Relaxed point defects in YVO4 (I41/a)

Each is one defect in a periodic cell, named by the atoms that it adds and removes. Nearby atoms may have rearranged, and its site needn't be the most stable one. Unless it was free, the lattice is the bulk crystal's, which may come from another functional.

One interstitial Cl atom (ClO112V28Y28, charge -1), loosely relaxed in r2SCAN:
169
Lattice="0 -5.0279 -11.2035 -2.514 12.5698 -5.6017 12.5698 -2.514 5.6017" pbc="T T T"
V 0.039 6.285 -15.369
O -0.734 4.984 -14.519
O 1.759 4.98 -13.516
O -1.647 7.53 -13.493
Y -0.045 -1.337 -12.576
V 2.454 1.241 -12.572
Y -0.066 3.789 -12.603
V 2.48 6.301 -12.634
O 1.094 1.954 -11.765
O 3.772 0.508 -11.705
O -1.233 5.589 -11.666
O 3.728 5.574 -11.721
O 1.226 7.031 -11.693
O 3.407 2.943 -10.913
O 3.813 -1.977 -10.697
O 1.222 -0.502 -10.707
O -1.291 3.018 -10.71
O 1.097 4.499 -10.682
O -1.221 8.096 -10.678
O 9.022 3.202 -10.58
O 7.631 5.499 -10.414
Cl 5.604 3.98 -10.299
Y -0.07 -3.865 -9.834
Y 5.038 -3.753 -9.799
V 2.504 -1.257 -9.812
Y 10.047 1.243 -9.762
Y -0.017 1.257 -9.807
Y 5.066 1.281 -9.805
V 2.399 3.783 -9.813
Y -0.029 6.301 -9.799
Y 5.037 6.456 -9.763
V 7.78 3.887 -9.603
O 3.229 5.056 -8.958
O 3.321 -5.012 -8.873
O 1.771 -2.527 -8.903
O 6.806 -2.533 -8.892
O 3.247 0.036 -8.913
O 8.308 -0.048 -8.857
O 7.035 2.39 -8.912
O 1.726 2.496 -8.858
O 1.756 7.537 -8.881
O -1.749 10.065 -8.896
O 8.547 4.752 -8.324
O 5.772 -4.992 -7.917
O 9.306 -2.563 -7.89
O 4.293 -2.522 -7.91
O 0.739 0.023 -7.915
O 5.758 0.035 -7.918
O 10.804 -0.043 -7.902
O -0.759 2.493 -7.896
O 4.339 2.533 -7.932
O 0.73 5.046 -7.897
O -0.736 7.504 -7.888
O 4.261 7.557 -7.891
O 0.73 10.083 -7.906
O 9.436 2.365 -7.754
O 5.789 5.114 -7.817
Y 2.517 -3.757 -7.008
Y 7.541 -3.794 -6.993
V 0.002 -1.264 -7.023
V 10.042 -1.291 -6.982
V 5.03 -1.244 -7.008
Y 7.557 1.244 -6.997
Y 2.526 1.273 -7.025
V -0.011 3.767 -6.994
V 5.047 3.796 -6.973
V 10.046 3.8 -6.979
Y 2.506 6.262 -7.017
V 0.004 8.791 -7.005
V 5.026 8.812 -6.967
Y 7.58 6.301 -6.897
V 10.111 -6.341 -6.764
O 8.655 -5.533 -6.071
O 11.286 -2.057 -6.057
O 1.272 -1.977 -6.094
O 6.302 -1.975 -6.097
O 3.748 -0.508 -6.106
O 8.768 -0.548 -6.079
O 1.264 3.035 -6.081
O 6.328 3.049 -6.085
O 3.733 4.5 -6.091
O 1.286 8.05 -6.105
O -1.26 9.502 -6.08
O 3.747 9.548 -6.071
O 6.287 8.074 -6.045
O 8.898 4.526 -5.888
O 11.301 -4.557 -5.086
O 6.261 -4.462 -5.096
O 3.732 -3.011 -5.098
O 1.313 0.546 -5.128
O 6.295 0.524 -5.108
O 3.759 2.007 -5.119
O 8.744 1.951 -5.05
O 1.269 5.546 -5.092
O 6.305 5.536 -5.079
O -1.302 6.998 -5.087
O 3.748 7.011 -5.135
O 8.766 7.053 -5.052
O 1.292 10.58 -5.11
O -1.166 12.067 -5.117
O 8.744 -3.044 -5.046
V 10.051 -3.763 -4.172
V 4.992 -3.743 -4.177
Y 2.511 -1.238 -4.213
Y 7.529 -1.245 -4.186
V 0.012 1.237 -4.218
V 10.039 1.244 -4.162
V 5.025 1.264 -4.201
Y 2.491 3.759 -4.187
Y 7.562 3.751 -4.163
V -0.024 6.256 -4.183
V 5.006 6.274 -4.21
V 10.055 6.279 -4.177
Y 2.457 8.778 -4.228
Y 7.548 8.809 -4.157
O 5.753 -2.47 -3.282
O 10.801 -2.493 -3.28
O 4.29 -0.02 -3.307
O 9.309 -0.045 -3.26
O 0.703 2.505 -3.259
O 5.771 2.526 -3.285
O 10.784 2.532 -3.273
O -0.74 4.964 -3.272
O 4.286 4.992 -3.309
O 0.694 7.554 -3.31
O 5.756 7.56 -3.31
O 4.272 10.032 -3.325
O 9.33 -4.972 -3.176
O 9.331 5.036 -3.214
O 3.18 7.478 -2.395
O 11.854 -5.086 -2.303
O 8.262 -2.469 -2.26
O 1.802 0 -2.304
O 6.795 -0.004 -2.298
O 3.268 2.544 -2.324
O 8.299 2.519 -2.284
O 1.765 4.971 -2.275
O 6.823 4.955 -2.316
O 8.3 7.563 -2.29
O 6.86 9.986 -2.075
Y 4.854 8.747 -1.558
Y 10.059 -1.262 -1.381
Y 5.02 -1.246 -1.402
V 2.547 1.274 -1.39
V 7.546 1.254 -1.379
Y 5.028 3.784 -1.393
Y 10.056 3.77 -1.364
V 7.548 6.264 -1.43
Y 10.122 8.79 -1.423
O 6.217 6.959 -0.612
O 11.286 -3.053 -0.517
O 3.848 0.546 -0.51
O 8.815 0.502 -0.471
O 6.286 2.021 -0.478
O 11.292 1.981 -0.471
O 1.353 2.048 -0.43
O 8.796 5.588 -0.433
O 8.84 -1.991 0.54
O 6.258 -0.505 0.464
O 11.288 -0.533 0.508
O 8.828 3.011 0.501
O 6.266 4.524 0.516
V 7.524 -1.242 1.378
Y 10.051 1.22 1.448
V 7.549 3.76 1.402
O 11.871 -2.604 2.209
O 8.234 0.026 2.28
O 10.661 0.004 3.401
O 11.783 -1.861 4.787

One interstitial Cl atom (ClO40V10Y10, charge +3), relaxed in HSE06:
61
Lattice="7.5419 2.514 -5.6017 -2.514 7.5419 -5.6017 7.5419 2.514 5.6017" pbc="T T T"
Cl 4.958 9.341 -8.349
O 4.128 7.202 -7.675
Y 7.608 6.372 -7.12
V 4.597 8.063 -6.276
O 1.326 8.011 -6.112
O 6.275 8.109 -6.123
O 8.787 9.556 -6.109
O 3.721 9.487 -5.983
O 1.297 5.514 -5.071
O 6.279 5.653 -5.133
O 8.724 7.013 -5.126
O -1.205 7.134 -5.128
O 3.883 7.056 -4.997
O 11.307 10.628 -4.943
Y 7.762 4.115 -4.468
V 10.095 6.355 -4.302
Y 7.499 8.81 -4.253
Y 2.515 3.759 -4.194
V 0.041 6.339 -4.243
Y 2.462 8.869 -4.1
V 9.962 11.23 -4.131
V 5.207 6.174 -3.946
O 9.289 9.919 -3.355
O 4.288 4.92 -3.251
O 9.459 5.104 -3.345
O -0.789 5.162 -3.289
O 0.724 7.571 -3.276
O 10.784 7.552 -3.325
O 5.745 7.617 -3.247
O 6.012 2.383 -3.036
O 3.484 2.391 -2.451
O 8.234 3.062 -2.457
O 6.659 5.201 -2.514
O 1.832 5.016 -2.318
O 3.274 7.565 -2.251
O 8.155 7.554 -2.349
O 13.347 7.571 -2.299
O 6.867 10.056 -2.31
O 11.934 5.025 -2.236
V 2.64 1.233 -1.461
Y 10.153 3.862 -1.379
V 2.515 6.303 -1.389
V 7.459 6.308 -1.423
V 12.631 6.33 -1.362
Y 9.881 8.546 -1.408
Y 5.043 8.879 -1.361
Y 5.006 3.822 -1.308
O 1.392 2.122 -0.65
O 8.784 5.59 -0.611
O 11.322 7.008 -0.477
O 6.236 7.056 -0.477
O 3.76 5.583 -0.436
O 13.909 5.634 -0.436
O 6.313 4.524 0.444
O 3.844 3.055 0.456
O 8.869 3.109 0.486
O 11.373 4.511 0.508
V 7.582 3.794 1.375
Y 5.056 6.219 1.415
O 8.287 5.109 2.248
O 6.876 2.532 2.295

One interstitial Cl atom (ClO40V10Y10, charge +2, atomic moments summing to 0.9 μB), loosely relaxed in HSE06:
61
Lattice="7.5419 2.514 -5.6017 -2.514 7.5419 -5.6017 7.5419 2.514 5.6017" pbc="T T T"
Cl 5.471 9.295 -8.195
O 4.268 7.173 -7.655
Y 7.619 6.295 -7.058
V 4.685 8.038 -6.259
O 1.319 8.04 -6.084
O 8.823 9.578 -6.103
O 6.355 8.013 -5.979
O 3.76 9.447 -6.037
O 8.77 7.043 -5.152
O -1.16 7.076 -5.192
O 1.334 5.552 -5.076
O 6.27 5.557 -5.112
O 3.903 7.056 -5.007
O 11.422 10.609 -5.019
Y 7.576 3.919 -4.344
V 0.054 6.325 -4.265
V 10.061 6.309 -4.287
Y 2.528 3.748 -4.193
Y 7.607 8.885 -4.22
V 10.093 11.336 -4.205
Y 2.469 8.851 -4.144
V 5.238 6.174 -3.927
O 9.355 5.082 -3.351
O 5.754 2.568 -3.3
O 4.227 4.99 -3.251
O -0.789 5.068 -3.335
O 10.76 7.55 -3.341
O 0.654 7.58 -3.275
O 9.395 10.074 -3.294
O 5.782 7.631 -3.249
O 6.605 5.236 -2.534
O 3.25 2.514 -2.296
O 1.759 5.048 -2.328
O 11.887 5.036 -2.306
O 13.342 7.533 -2.324
O 3.248 7.569 -2.296
O 8.203 7.599 -2.339
O 6.859 10.081 -2.307
O 8.097 3.224 -2.16
V 7.483 6.325 -1.459
V 2.561 1.249 -1.376
Y 5.036 3.724 -1.397
V 2.52 6.293 -1.409
V 12.596 6.316 -1.397
Y 9.926 8.649 -1.432
Y 5.034 8.847 -1.392
Y 10.175 3.9 -1.345
O 8.767 5.602 -0.602
O 1.255 2.034 -0.533
O 3.79 5.553 -0.515
O 13.866 5.574 -0.496
O 6.285 7.042 -0.491
O 11.298 7.02 -0.52
O 6.302 4.484 0.414
O 3.821 3.042 0.46
O 8.88 3.099 0.511
O 11.327 4.538 0.5
V 7.568 3.781 1.365
Y 5.013 6.194 1.367
O 8.253 5.108 2.237
O 6.856 2.509 2.27

One interstitial Cl atom (ClO40V10Y10, charge +1), loosely relaxed in HSE06:
61
Lattice="7.5419 2.514 -5.6017 -2.514 7.5419 -5.6017 7.5419 2.514 5.6017" pbc="T T T"
Cl 5.739 9.493 -7.958
O 4.249 7.214 -7.696
Y 7.631 6.273 -7.063
V 4.689 8.048 -6.307
O 1.323 8.035 -6.112
O 8.808 9.55 -6.13
O 3.744 9.438 -6.016
O 6.34 7.902 -5.943
O -1.187 7.048 -5.178
O 8.795 7.032 -5.154
O 1.313 5.54 -5.09
O 6.294 5.509 -5.089
O 3.889 7.042 -5.058
O 11.396 10.599 -5.062
Y 7.567 3.839 -4.281
V 10.079 6.29 -4.289
Y 2.534 3.75 -4.198
V 0.03 6.291 -4.24
Y 7.612 8.872 -4.234
V 10.08 11.33 -4.23
Y 2.468 8.824 -4.147
V 5.245 6.195 -3.958
O 9.354 5.05 -3.368
O 5.747 2.562 -3.35
O -0.751 5.015 -3.34
O 4.239 5.006 -3.278
O 10.766 7.532 -3.333
O 0.731 7.574 -3.333
O 5.763 7.68 -3.294
O 9.394 10.06 -3.312
O 6.56 5.361 -2.542
O 3.271 2.522 -2.294
O 1.784 5.025 -2.329
O 11.857 5.019 -2.302
O 13.337 7.532 -2.317
O 3.269 7.559 -2.298
O 8.196 7.623 -2.334
O 6.859 10.083 -2.32
O 7.82 3.458 -1.997
V 2.564 1.253 -1.387
Y 5.127 3.712 -1.418
Y 10.081 3.86 -1.383
V 2.535 6.281 -1.413
V 12.583 6.297 -1.408
V 7.484 6.359 -1.44
Y 9.931 8.653 -1.423
Y 5.035 8.851 -1.399
O 8.782 5.63 -0.593
O 1.261 2.01 -0.523
O 3.806 5.548 -0.518
O 13.851 5.561 -0.506
O 11.302 7.014 -0.518
O 6.277 7.068 -0.484
O 6.312 4.511 0.428
O 3.838 3.037 0.455
O 8.861 3.056 0.504
O 11.291 4.507 0.481
V 7.565 3.772 1.365
Y 5.024 6.238 1.382
O 8.282 5.066 2.245
O 6.831 2.527 2.285

One interstitial Cl atom (ClO40V10Y10, atomic moments summing to 0.9 μB), loosely relaxed in HSE06:
61
Lattice="7.5419 2.514 -5.6017 -2.514 7.5419 -5.6017 7.5419 2.514 5.6017" pbc="T T T"
O 4.329 7.559 -7.903
O 5.716 10.031 -7.915
Y 7.525 6.232 -7.024
V 5.023 8.8 -6.968
O 1.223 8.069 -6.077
O 6.338 8.062 -6.114
O 8.846 9.473 -6.115
O 3.72 9.56 -6.116
O 3.748 7.075 -5.151
O 1.311 5.547 -5.13
O 6.281 5.548 -5.132
O 8.623 6.741 -5.056
O -1.279 6.989 -5.081
O 11.325 10.691 -5.075
Y 7.486 3.731 -4.274
V 5.018 6.293 -4.259
Y 2.518 3.772 -4.21
V 9.951 6.045 -4.205
V 0.035 6.297 -4.235
Y 2.515 8.813 -4.215
Y 7.531 8.768 -4.224
V 10.022 11.426 -4.207
Cl 10.354 8.331 -3.944
O 5.697 2.684 -3.359
O 9.346 4.659 -3.433
O 5.744 7.57 -3.366
O -0.645 5.018 -3.307
O 4.273 5.077 -3.32
O 0.776 7.487 -3.282
O 9.215 10.387 -3.131
O 10.63 6.649 -2.614
O 6.842 5.053 -2.361
O 3.258 7.593 -2.388
O 13.189 7.574 -2.393
O 6.785 9.996 -2.358
O 3.211 2.626 -2.268
O 1.789 4.965 -2.305
O 8.23 7.585 -2.315
O 11.906 4.816 -2.197
V 2.543 1.231 -1.503
V 2.547 6.289 -1.516
V 12.496 6.289 -1.457
Y 4.995 8.834 -1.462
Y 10.06 3.697 -1.402
Y 5.041 3.809 -1.435
V 7.552 6.297 -1.431
Y 10.064 8.822 -1.316
O 3.887 5.638 -0.698
O 1.255 1.895 -0.602
O 8.838 5.561 -0.566
O 13.856 5.63 -0.613
O 6.287 7.088 -0.55
O 11.416 7.055 -0.36
O 6.301 4.557 0.421
O 8.822 3.021 0.466
O 3.786 3.089 0.521
O 11.247 4.527 0.47
V 7.538 3.773 1.331
Y 5.254 6.438 1.301
O 6.787 2.532 2.232
O 8.247 5.029 2.255

One interstitial Cl atom (ClO40V10Y10, charge -1), loosely relaxed in HSE06:
61
Lattice="7.5419 2.514 -5.6017 -2.514 7.5419 -5.6017 7.5419 2.514 5.6017" pbc="T T T"
O 5.825 9.913 -8.05
O 4.349 7.382 -7.778
Y 7.444 6.208 -7.052
V 4.964 8.783 -7.005
O 1.291 8.068 -6.162
O 8.728 9.486 -6.246
O 6.277 8.051 -6.134
O 3.709 9.442 -6.027
O 6.204 5.49 -5.161
O -1.207 7.006 -5.175
O 8.685 7.009 -5.152
O 1.201 5.572 -5.121
O 3.684 6.96 -5.046
O 11.514 10.752 -5.011
O 5.07 2.967 -4.872
Y 7.367 3.643 -4.326
V 9.971 6.242 -4.289
Y 7.57 8.82 -4.272
Y 2.494 3.919 -4.201
V -0.051 6.262 -4.19
V 4.997 6.273 -4.206
Y 2.493 8.77 -4.195
V 10.26 11.414 -4.063
O -0.781 4.921 -3.378
O 9.247 4.975 -3.382
O 5.783 7.548 -3.382
O 9.541 9.918 -3.384
O 10.687 7.452 -3.346
O 0.752 7.553 -3.341
O 4.274 5.069 -3.209
O 5.97 2.231 -2.806
O 1.714 4.979 -2.359
O 6.859 10.082 -2.375
O 3.264 2.583 -2.279
O 6.79 4.918 -2.347
O 3.266 7.555 -2.296
O 8.194 7.576 -2.35
O 13.144 7.492 -2.242
O 11.859 4.944 -2.103
Y 9.86 3.725 -1.625
V 2.475 6.268 -1.475
V 7.47 6.263 -1.489
Y 5.092 8.792 -1.494
V 2.532 1.281 -1.417
Y 10.014 8.745 -1.441
Y 4.999 3.764 -1.347
V 12.584 6.202 -1.206
O 14.249 5.644 -0.856
O 8.725 5.591 -0.573
O 6.192 6.937 -0.574
O 1.304 2.029 -0.493
O 3.666 5.572 -0.458
O 11.142 7.011 -0.515
O 8.445 2.999 0.22
O 3.763 2.999 0.501
O 6.08 4.497 0.538
Cl 10.613 3.969 0.85
V 7.404 3.737 1.337
Y 4.926 6.248 1.436
O 6.78 2.408 2.215
O 8.195 4.981 2.229

One interstitial B atom (BO40V10Y10, charge +1, atomic moments summing to 1.9 μB), loosely relaxed in r2SCAN:
61
Lattice="7.5419 2.514 -5.6017 -2.514 7.5419 -5.6017 7.5419 2.514 5.6017" pbc="T T T"
O 4.299 7.521 -7.894
O 5.759 9.969 -7.901
Y 7.616 6.262 -6.955
V 5.034 8.751 -6.936
O 1.292 8.042 -6.057
O 6.343 8.003 -6.069
O 3.757 9.564 -6.077
O 8.72 9.555 -6.065
O 1.299 5.541 -5.134
O 6.335 5.525 -5.066
O 3.816 7.02 -5.144
O 9.071 7.064 -5.089
O 11.387 10.662 -5.063
O -1.198 7.027 -5.039
B 10.252 7.76 -5.046
Y 7.46 3.687 -4.173
Y 2.497 3.755 -4.202
V 0.071 6.265 -4.168
V 5.065 6.299 -4.18
Y 2.628 8.763 -4.215
Y 7.549 8.806 -4.203
V 10.032 11.329 -4.22
V 10.316 5.879 -3.769
O 10.8 7.792 -3.73
O 5.674 2.558 -3.271
O -0.683 5.003 -3.281
O 4.25 5.067 -3.278
O 5.815 7.581 -3.289
O 9.309 10.066 -3.294
O 9.175 4.727 -3.21
O 0.929 7.426 -3.138
O 11.609 5.177 -2.465
O 1.724 4.9 -2.378
O 8.429 7.438 -2.366
O 3.2 2.525 -2.264
O 6.752 4.988 -2.287
O 13.25 7.632 -2.288
O 3.342 7.767 -2.314
O 6.845 10.005 -2.287
V 2.273 6.452 -1.785
V 2.508 1.237 -1.354
Y 4.968 3.786 -1.389
V 7.552 6.257 -1.427
V 12.546 6.338 -1.435
Y 5.049 8.834 -1.411
Y 10.042 8.864 -1.418
Y 9.993 3.669 -1.307
O 11.249 7.05 -0.568
O 1.194 1.932 -0.474
O 8.768 5.501 -0.461
O 3.539 5.609 -0.477
O 13.761 5.551 -0.525
O 6.307 7.073 -0.543
O 3.828 2.94 0.535
O 8.758 2.989 0.518
O 11.276 4.539 0.468
O 6.189 4.559 0.487
V 7.486 3.803 1.371
Y 5.159 6.443 1.369
O 8.227 5.038 2.298
O 6.742 2.602 2.36

One interstitial B atom (BO40V10Y10, charge -1), loosely relaxed in r2SCAN:
61
Lattice="7.5419 2.514 -5.6017 -2.514 7.5419 -5.6017 7.5419 2.514 5.6017" pbc="T T T"
O 4.272 7.567 -7.915
O 5.765 9.984 -7.915
Y 7.552 6.224 -6.981
V 5.035 8.767 -6.943
O 6.352 8.001 -6.093
O 3.743 9.569 -6.09
O 8.743 9.55 -6.077
O 1.286 8.058 -6.042
O 3.819 7.017 -5.158
O 1.32 5.534 -5.14
O 6.328 5.528 -5.059
O -1.232 7.075 -5.058
O 9.019 7.069 -5.068
O 11.365 10.65 -5.07
B 10.212 7.715 -5.031
Y 2.487 3.755 -4.219
Y 7.506 3.751 -4.194
V 0.038 6.262 -4.207
V 5.062 6.303 -4.163
Y 2.629 8.721 -4.203
Y 7.559 8.779 -4.193
V 10.04 11.349 -4.205
O 10.759 7.862 -3.727
V 10.521 5.894 -3.587
O 5.707 2.611 -3.303
O -0.693 4.988 -3.3
O 4.213 5.06 -3.281
O 5.817 7.616 -3.303
O 9.286 10.086 -3.285
O 9.22 4.792 -3.166
O 0.956 7.358 -3.135
O 1.702 4.872 -2.362
O 11.64 4.918 -2.364
O 6.729 5.015 -2.299
O 8.413 7.482 -2.328
O 3.379 7.675 -2.324
O 13.245 7.701 -2.326
O 6.828 10.012 -2.287
O 3.239 2.546 -2.246
V 2.245 6.426 -1.789
V 12.48 6.333 -1.5
V 2.509 1.247 -1.365
Y 4.985 3.797 -1.392
V 7.549 6.27 -1.41
Y 5.022 8.87 -1.4
Y 10.039 8.864 -1.424
Y 9.977 3.662 -1.312
O 13.818 5.579 -0.615
O 11.165 7.019 -0.625
O 1.222 1.976 -0.48
O 3.504 5.552 -0.477
O 6.289 7.104 -0.535
O 8.753 5.473 -0.442
O 8.766 2.944 0.512
O 11.261 4.536 0.49
O 6.219 4.587 0.456
O 3.942 2.998 0.648
V 7.494 3.797 1.351
Y 5.149 6.426 1.374
O 6.713 2.587 2.309
O 8.268 5.008 2.301

One interstitial B atom (BO40V10Y10, atomic moments summing to 2.8 μB), loosely relaxed in r2SCAN:
61
Lattice="7.5419 2.514 -5.6017 -2.514 7.5419 -5.6017 7.5419 2.514 5.6017" pbc="T T T"
O 4.294 7.53 -7.886
O 5.772 9.945 -7.9
Y 7.603 6.245 -6.961
V 5.039 8.748 -6.927
O 1.301 8.033 -6.068
O 6.342 7.986 -6.059
O 3.771 9.573 -6.071
O 8.708 9.562 -6.087
O 1.288 5.537 -5.139
O 6.305 5.508 -5.072
O 3.802 7.049 -5.128
O 9.039 7.08 -5.09
O -1.19 7.026 -5.041
B 10.239 7.748 -5.042
O 11.396 10.637 -5.048
Y 7.473 3.697 -4.171
Y 2.513 3.762 -4.232
V 0.071 6.264 -4.167
V 5.05 6.301 -4.184
Y 2.596 8.821 -4.214
Y 7.559 8.805 -4.213
V 10.045 11.337 -4.225
V 10.325 5.907 -3.727
O 10.779 7.837 -3.727
O 5.678 2.556 -3.259
O -0.686 5.004 -3.281
O 4.231 5.084 -3.263
O 5.821 7.572 -3.29
O 9.301 10.084 -3.303
O 9.16 4.673 -3.209
O 0.944 7.418 -3.147
O 1.718 4.897 -2.391
O 11.63 5.191 -2.442
O 8.424 7.43 -2.364
O 3.199 2.521 -2.286
O 6.722 4.981 -2.28
O 13.264 7.657 -2.284
O 3.337 7.772 -2.306
O 6.854 9.999 -2.281
V 2.274 6.448 -1.788
V 2.519 1.24 -1.357
Y 4.941 3.765 -1.358
V 7.539 6.247 -1.436
V 12.566 6.34 -1.393
Y 5.046 8.845 -1.403
Y 10.055 8.846 -1.426
Y 10 3.708 -1.342
O 11.2 7.074 -0.568
O 1.2 1.934 -0.488
O 8.743 5.496 -0.455
O 13.814 5.516 -0.51
O 3.527 5.59 -0.478
O 6.301 7.069 -0.541
O 3.842 2.936 0.518
O 8.78 2.99 0.505
O 11.293 4.546 0.456
O 6.196 4.557 0.483
V 7.501 3.803 1.358
Y 5.158 6.409 1.392
O 6.774 2.595 2.343
O 8.244 5.04 2.283

One interstitial B atom (BO40V10Y10, charge +2, atomic moments summing to 0.9 μB), loosely relaxed in r2SCAN:
61
Lattice="7.5419 2.514 -5.6017 -2.514 7.5419 -5.6017 7.5419 2.514 5.6017" pbc="T T T"
O 4.31 7.527 -7.893
O 5.766 9.971 -7.903
Y 7.596 6.234 -6.94
V 5.05 8.75 -6.934
O 1.297 8.049 -6.069
O 6.367 8.012 -6.062
O 8.743 9.542 -6.118
O 3.77 9.562 -6.08
O 1.305 5.548 -5.12
O 6.335 5.529 -5.066
O 3.811 7.02 -5.141
O 9.065 7.076 -5.091
O 11.377 10.653 -5.076
O -1.193 7.02 -5.033
B 10.252 7.758 -5.034
Y 2.515 3.735 -4.227
Y 7.461 3.692 -4.174
V 0.078 6.272 -4.163
V 5.056 6.285 -4.184
Y 2.617 8.785 -4.249
V 10.037 11.33 -4.218
Y 7.496 8.775 -4.146
V 10.326 5.88 -3.778
O 10.819 7.794 -3.736
O 5.675 2.554 -3.267
O -0.65 5.007 -3.262
O 4.252 5.049 -3.281
O 5.779 7.571 -3.265
O 9.299 10.044 -3.333
O 9.167 4.74 -3.22
O 0.951 7.428 -3.109
O 11.609 5.167 -2.474
O 1.748 4.977 -2.376
O 8.417 7.444 -2.364
O 3.188 2.545 -2.271
O 6.751 4.987 -2.283
O 13.255 7.629 -2.282
O 3.326 7.677 -2.328
O 6.842 10.004 -2.276
V 2.253 6.477 -1.726
V 2.51 1.248 -1.357
Y 4.993 3.766 -1.395
V 7.54 6.263 -1.428
V 12.544 6.329 -1.441
Y 5.064 8.854 -1.392
Y 10.047 8.861 -1.429
Y 9.935 3.733 -1.336
O 11.251 7.041 -0.569
O 1.196 1.93 -0.47
O 8.762 5.516 -0.458
O 13.76 5.545 -0.525
O 3.503 5.643 -0.487
O 6.295 7.073 -0.538
O 11.281 4.504 0.444
O 3.82 2.952 0.516
O 8.772 2.993 0.521
O 6.193 4.552 0.496
V 7.49 3.798 1.38
Y 5.183 6.448 1.39
O 8.23 5.045 2.301
O 6.746 2.579 2.359

One interstitial B atom (BO112V28Y28, charge +3), loosely relaxed in r2SCAN:
169
Lattice="0 -5.0279 -11.2035 -2.514 12.5698 -5.6017 12.5698 -2.514 5.6017" pbc="T T T"
V -0.056 6.291 -15.377
O -0.9 5.062 -14.436
O 1.73 5.009 -13.518
O -1.821 7.584 -13.505
Y -0.024 3.76 -12.62
V 2.476 6.233 -12.551
O -1.378 5.52 -11.763
O 3.76 0.518 -11.711
O 1.321 2.028 -11.685
O 1.174 6.975 -11.692
O 3.712 5.359 -11.62
O 1.182 -0.538 -10.706
O -1.212 3.058 -10.714
O 8.906 3.082 -10.682
O 1.286 4.499 -10.713
O -1.247 8.043 -10.699
O 3.847 -1.915 -10.64
O 6.403 4.341 -10.587
O 4.344 3.023 -10.518
B 5.831 3.045 -10.458
Y 0.024 -3.684 -9.86
V 2.656 3.799 -9.929
Y 5.012 -3.801 -9.79
V 2.441 -1.314 -9.82
Y 0.008 1.276 -9.815
Y -0.018 6.276 -9.784
Y 5.074 6.261 -9.786
Y 4.829 0.837 -9.703
V 7.889 3.673 -9.499
O 6.491 2.422 -9.289
O 1.969 2.515 -9.045
O 3.211 -5.012 -8.888
O 1.773 -2.592 -8.902
O 6.795 -2.563 -8.908
O 8.24 0.016 -8.887
O 3.254 4.987 -8.885
O 8.339 5.189 -8.922
O 1.772 7.489 -8.893
O -1.813 10.07 -8.893
O 3.087 -0.084 -8.788
O 8.873 2.686 -8.119
O 5.75 -5.097 -7.857
O 4.292 -2.607 -7.853
O 9.307 -2.538 -7.904
O 5.735 -0.114 -7.868
O 0.676 0.058 -7.885
O 10.721 0.083 -7.887
O -0.672 2.511 -7.947
O 5.812 4.941 -7.939
O 0.725 5.056 -7.908
O -0.761 7.519 -7.918
O 4.306 7.474 -7.911
O 0.706 10.066 -7.902
O 4.319 2.375 -7.803
V 9.988 3.79 -7.078
Y 2.494 -3.789 -6.97
Y 7.545 -3.818 -6.989
V 10.033 -1.26 -7.006
V -0.017 -1.244 -6.993
Y 7.466 1.132 -6.953
V 5.032 3.709 -6.98
V 0.005 3.783 -6.997
Y 2.504 6.275 -6.988
Y 7.505 6.347 -6.978
V -0.026 8.788 -6.999
V 5.005 8.789 -7.016
V 4.996 -1.357 -6.905
Y 2.484 1.238 -6.941
O 11.35 -7.018 -6.133
O 8.746 -5.666 -6.106
O 1.267 -1.997 -6.1
O 11.346 -1.949 -6.125
O 8.757 -0.56 -6.067
O 1.297 3.039 -6.11
O 6.353 2.982 -6.117
O 3.769 4.491 -6.093
O 8.779 4.529 -6.131
O 1.253 8.047 -6.099
O 6.271 8.064 -6.082
O -1.301 9.525 -6.082
O 3.721 9.524 -6.122
O 6.311 -2.072 -6.038
O 3.729 -0.554 -6.047
O 8.766 1.972 -5.17
O 6.295 -4.608 -5.117
O 11.302 -4.497 -5.148
O 3.767 -3.064 -5.108
O 8.771 -3.092 -5.114
O 1.264 0.511 -5.092
O 6.274 0.462 -5.095
O 3.749 1.972 -5.078
O 1.266 5.535 -5.11
O 6.289 5.512 -5.128
O -1.288 7.001 -5.13
O 3.729 7.012 -5.116
O 8.758 7.011 -5.106
O 1.204 10.572 -5.085
O -1.287 12.083 -5.11
V 5.04 -3.819 -4.205
V 10.057 -3.773 -4.193
Y 2.5 -1.283 -4.194
Y 7.544 -1.297 -4.171
V 5.018 1.232 -4.175
V -0.012 1.261 -4.199
V 10.045 1.26 -4.234
Y 7.541 3.747 -4.223
Y 2.512 3.764 -4.206
V -0.011 6.27 -4.214
V 5.017 6.272 -4.231
V 10.04 6.272 -4.204
Y 2.467 8.795 -4.24
Y 7.548 8.812 -4.228
O 4.243 10.047 -3.374
O 9.323 -5.073 -3.293
O 5.768 -2.553 -3.281
O 10.781 -2.462 -3.334
O 4.27 -0.029 -3.263
O 9.329 -0.002 -3.304
O 0.722 2.539 -3.292
O 5.77 2.531 -3.302
O 10.758 2.549 -3.328
O -0.774 5.022 -3.302
O 4.281 5.027 -3.281
O 9.292 5.003 -3.303
O 0.688 7.568 -3.294
O 5.77 7.557 -3.342
O 6.801 10.019 -2.353
O 11.825 -5.01 -2.332
O 8.291 -2.519 -2.313
O 1.775 -0.01 -2.312
O 6.791 -0.032 -2.316
O 8.252 2.545 -2.314
O 3.259 2.551 -2.31
O 1.736 5.016 -2.336
O 6.79 5.088 -2.285
O 3.24 7.59 -2.332
O 8.249 7.567 -2.242
Y 4.981 8.872 -1.63
V 2.513 6.275 -1.452
Y 4.999 -1.265 -1.405
Y 10.071 -1.244 -1.419
V 2.521 1.269 -1.415
V 7.521 1.253 -1.414
Y 5.036 3.743 -1.426
Y -0.032 3.778 -1.43
Y 10.041 3.75 -1.424
Y 10.104 8.822 -1.431
V 7.514 6.316 -1.345
O 11.256 -3.04 -0.495
O 8.797 0.525 -0.502
O 3.784 0.558 -0.487
O 1.276 2.044 -0.49
O 6.256 1.988 -0.492
O 11.265 1.978 -0.513
O 8.795 5.583 -0.482
O 6.176 7.188 -0.446
O 6.301 4.518 0.442
O 8.81 -1.981 0.456
O 6.231 -0.514 0.462
O 11.293 -0.52 0.477
O 8.828 3.054 0.502
V 7.529 -1.241 1.34
Y 10.038 1.246 1.383
V 7.536 3.745 1.405
Y 10.086 6.198 1.39
O 11.823 -2.529 2.31
O 8.238 0.014 2.285
O 10.751 0.028 3.284
V 10.064 -1.283 4.173
